Relaxed structures: PtZn

The cell and atoms relaxed within their starting symmetry. The learned potential PET-MAD chose the sites of any additives.

The crystal (PtZn), relaxed in r2SCAN:
{"group": "P4/mmm", "cell": {"a": 2.854, "c": 3.473}, "sites": [["Pt", "1a", 0, 0, 0], ["Zn", "1d", 0.5, 0.5, 0.5]]}
